Relaxed structures from a DFT study of CH3C(N)(O)N adsorbed on Cu(111)

They can include metastable forms and reference structures, such as a clean host or a free molecule. Learned potentials proposed many of the starting structures, and made any amorphous part.

A slab (C2Cu64H3N2O), relaxed in rev-vdW-DF2 with the first 32 atoms held:
72
Lattice="10.2041 0 0 -5.102 8.837 0 0 0 22.5" pbc="T T F"
Cu 1.276 0.736 6
Cu 3.826 0.736 6
Cu 6.378 0.736 6
Cu 8.929 0.736 6
Cu 0 2.946 6
Cu 2.551 2.946 6
Cu 5.102 2.946 6
Cu 7.653 2.946 6
Cu -1.276 5.155 6
Cu 1.275 5.155 6
Cu 3.826 5.155 6
Cu 6.378 5.155 6
Cu -2.551 7.364 6
Cu 0 7.364 6
Cu 2.551 7.364 6
Cu 5.102 7.364 6
Cu 0 0 8.083
Cu 2.551 0 8.083
Cu 5.102 0 8.083
Cu 7.653 0 8.083
Cu -1.276 2.209 8.083
Cu 1.275 2.209 8.083
Cu 3.826 2.209 8.083
Cu 6.378 2.209 8.083
Cu -2.551 4.418 8.083
Cu 0 4.418 8.083
Cu 2.551 4.418 8.083
Cu 5.102 4.418 8.083
Cu -3.827 6.628 8.083
Cu -1.276 6.628 8.083
Cu 1.276 6.628 8.083
Cu 3.826 6.628 8.083
Cu -0.021 1.487 10.143
Cu -1.285 3.679 10.121
Cu 3.8 3.689 10.135
Cu 6.354 3.69 10.142
Cu -2.568 5.902 10.143
Cu -0.022 5.886 10.139
Cu 5.078 5.906 10.139
Cu -3.85 8.129 10.12
Cu -1.302 8.118 10.135
Cu 2.563 1.475 10.186
Cu 5.092 1.468 10.185
Cu 7.626 1.479 10.164
Cu 1.26 3.728 10.183
Cu 2.52 5.917 10.182
Cu 1.261 8.112 10.184
Cu 3.795 8.116 10.162
Cu 1.246 0.763 12.207
Cu 8.943 0.779 12.223
Cu -0.021 2.96 12.203
Cu 2.52 2.964 12.217
Cu 5.064 3.009 12.189
Cu 7.641 3 12.174
Cu -1.351 5.109 12.168
Cu 3.832 5.14 12.185
Cu 6.343 5.17 12.215
Cu -0.205 7.272 12.157
Cu -2.652 7.368 12.166
Cu 5.115 7.378 12.175
Cu 6.382 0.909 12.296
Cu 2.668 7.341 12.291
Cu 3.751 0.776 12.411
Cu 1.244 5.114 12.413
N 1.165 6.732 13.411
N 0.004 8.732 13.409
O 2.286 8.723 13.872
C 1.08 8.018 14.146
C 0.826 7.869 15.626
H -0.111 7.321 15.796
H 5.859 0.03 16.08
H 1.662 7.317 16.079

A slab (C2Cu64H3N2O), relaxed in rev-vdW-DF2 with the first 32 atoms held:
72
Lattice="10.2041 0 0 -5.102 8.837 0 0 0 22.5" pbc="T T F"
Cu 1.276 0.736 6
Cu 3.826 0.736 6
Cu 6.378 0.736 6
Cu 8.929 0.736 6
Cu 0 2.946 6
Cu 2.551 2.946 6
Cu 5.102 2.946 6
Cu 7.653 2.946 6
Cu -1.276 5.155 6
Cu 1.275 5.155 6
Cu 3.826 5.155 6
Cu 6.378 5.155 6
Cu -2.551 7.364 6
Cu 0 7.364 6
Cu 2.551 7.364 6
Cu 5.102 7.364 6
Cu 0 0 8.083
Cu 2.551 0 8.083
Cu 5.102 0 8.083
Cu 7.653 0 8.083
Cu -1.276 2.209 8.083
Cu 1.275 2.209 8.083
Cu 3.826 2.209 8.083
Cu 6.378 2.209 8.083
Cu -2.551 4.418 8.083
Cu 0 4.418 8.083
Cu 2.551 4.418 8.083
Cu 5.102 4.418 8.083
Cu -3.827 6.628 8.083
Cu -1.276 6.628 8.083
Cu 1.276 6.628 8.083
Cu 3.826 6.628 8.083
Cu -0.022 1.492 10.133
Cu 3.803 3.694 10.146
Cu 6.357 3.694 10.15
Cu -0.018 5.832 10.076
Cu 5.081 5.912 10.149
Cu -1.346 8.14 10.079
Cu 1.309 8.146 10.081
Cu 2.551 1.482 10.191
Cu 5.084 1.46 10.211
Cu 7.611 1.485 10.189
Cu -1.306 3.713 10.192
Cu 1.257 3.709 10.191
Cu -2.558 5.908 10.19
Cu 2.518 5.911 10.181
Cu -3.841 8.108 10.172
Cu 3.8 8.116 10.169
Cu -0.024 7.37 11.826
Cu 1.229 0.783 12.214
Cu 8.915 0.783 12.213
Cu -0.034 2.962 12.218
Cu 2.525 2.969 12.216
Cu 5.072 2.986 12.202
Cu 7.62 2.972 12.212
Cu 3.82 5.164 12.195
Cu 6.321 5.164 12.198
Cu 5.072 7.397 12.202
Cu -2.641 7.439 12.332
Cu 2.588 7.443 12.322
Cu 3.779 0.782 12.383
Cu 6.376 0.788 12.376
Cu -1.322 5.128 12.417
Cu 1.252 5.122 12.4
N -1.189 6.807 13.37
N 1.146 6.791 13.366
O 5.089 0.016 13.782
C -0.018 7.438 14.059
C -0.016 7.208 15.559
H -0.027 6.133 15.776
H -0.906 7.682 15.996
H 0.886 7.662 15.991

A slab (C2Cu64H3N2O), relaxed in rev-vdW-DF2 with the first 32 atoms held:
72
Lattice="10.2041 0 0 -5.102 8.837 0 0 0 22.5" pbc="T T F"
Cu 1.276 0.736 6
Cu 3.826 0.736 6
Cu 6.378 0.736 6
Cu 8.929 0.736 6
Cu 0 2.946 6
Cu 2.551 2.946 6
Cu 5.102 2.946 6
Cu 7.653 2.946 6
Cu -1.276 5.155 6
Cu 1.275 5.155 6
Cu 3.826 5.155 6
Cu 6.378 5.155 6
Cu -2.551 7.364 6
Cu 0 7.364 6
Cu 2.551 7.364 6
Cu 5.102 7.364 6
Cu 0 0 8.083
Cu 2.551 0 8.083
Cu 5.102 0 8.083
Cu 7.653 0 8.083
Cu -1.276 2.209 8.083
Cu 1.275 2.209 8.083
Cu 3.826 2.209 8.083
Cu 6.378 2.209 8.083
Cu -2.551 4.418 8.083
Cu 0 4.418 8.083
Cu 2.551 4.418 8.083
Cu 5.102 4.418 8.083
Cu -3.827 6.628 8.083
Cu -1.276 6.628 8.083
Cu 1.276 6.628 8.083
Cu 3.826 6.628 8.083
Cu 2.531 1.469 10.135
Cu 1.243 3.626 10.052
Cu 6.363 3.704 10.149
Cu -0.046 5.925 10.13
Cu 2.57 5.94 10.084
Cu -3.859 8.116 10.135
Cu -0.032 1.514 10.198
Cu 5.077 1.494 10.15
Cu 7.63 1.492 10.152
Cu -1.275 3.7 10.196
Cu 3.793 3.736 10.19
Cu -2.566 5.897 10.175
Cu 5.058 5.907 10.189
Cu -1.267 8.1 10.195
Cu 1.248 8.1 10.217
Cu 3.79 8.129 10.17
Cu 1.328 5.054 11.878
Cu 1.235 0.759 12.214
Cu 3.791 0.776 12.207
Cu 6.346 0.789 12.211
Cu 8.896 0.786 12.209
Cu 2.547 2.891 12.187
Cu 5.077 2.976 12.222
Cu 7.601 2.964 12.21
Cu 6.324 5.178 12.21
Cu -2.62 7.409 12.206
Cu 5.087 7.409 12.205
Cu -1.361 5.213 12.308
Cu 2.554 7.438 12.34
Cu -0.089 7.47 12.43
Cu -0.008 2.947 12.49
Cu 3.812 5.151 12.484
N 0.151 4.675 13.357
N 2.236 5.845 13.371
C 0.954 5.676 14.198
O 0.299 6.858 14.246
H 1.799 4.146 15.484
C 1.265 5.101 15.572
H 0.321 4.947 16.112
H 1.886 5.82 16.124

A slab (C2Cu64H3N2O), relaxed in rev-vdW-DF2 with the first 32 atoms held:
72
Lattice="10.2041 0 0 -5.102 8.837 0 0 0 22.5" pbc="T T F"
Cu 1.276 0.736 6
Cu 3.826 0.736 6
Cu 6.378 0.736 6
Cu 8.929 0.736 6
Cu 0 2.946 6
Cu 2.551 2.946 6
Cu 5.102 2.946 6
Cu 7.653 2.946 6
Cu -1.276 5.155 6
Cu 1.275 5.155 6
Cu 3.826 5.155 6
Cu 6.378 5.155 6
Cu -2.551 7.364 6
Cu 0 7.364 6
Cu 2.551 7.364 6
Cu 5.102 7.364 6
Cu 0 0 8.083
Cu 2.551 0 8.083
Cu 5.102 0 8.083
Cu 7.653 0 8.083
Cu -1.276 2.209 8.083
Cu 1.275 2.209 8.083
Cu 3.826 2.209 8.083
Cu 6.378 2.209 8.083
Cu -2.551 4.418 8.083
Cu 0 4.418 8.083
Cu 2.551 4.418 8.083
Cu 5.102 4.418 8.083
Cu -3.827 6.628 8.083
Cu -1.276 6.628 8.083
Cu 1.276 6.628 8.083
Cu 3.826 6.628 8.083
Cu 2.531 1.486 10.144
Cu 7.631 1.468 10.109
Cu 2.527 5.892 10.122
Cu 1.253 8.107 10.117
Cu 3.801 8.102 10.116
Cu -0.024 1.513 10.174
Cu 5.084 1.513 10.178
Cu -1.299 3.704 10.168
Cu 1.239 3.684 10.173
Cu 3.825 3.678 10.181
Cu 6.359 3.706 10.168
Cu -2.569 5.897 10.187
Cu -0.037 5.898 10.159
Cu 5.099 5.893 10.161
Cu -3.844 8.113 10.152
Cu -1.3 8.114 10.152
Cu 6.325 0.681 12.172
Cu 8.913 0.683 12.167
Cu 1.252 0.772 12.213
Cu 3.791 0.773 12.212
Cu 7.609 2.762 12.16
Cu 2.52 2.961 12.214
Cu 1.286 5.193 12.188
Cu 3.754 5.193 12.191
Cu -2.579 7.441 12.215
Cu -0.01 7.421 12.174
Cu 2.52 7.376 12.196
Cu 5.052 7.422 12.177
Cu -1.193 5.294 12.327
Cu 6.25 5.296 12.333
Cu -0.001 2.951 12.391
Cu 5.035 2.951 12.408
N -1.432 3.656 13.421
N 6.468 3.661 13.438
O -2.571 5.617 13.917
C 7.625 4.221 14.176
C 7.631 3.903 15.65
H 7.631 2.816 15.803
H -1.675 4.34 16.107
H 6.735 4.34 16.114
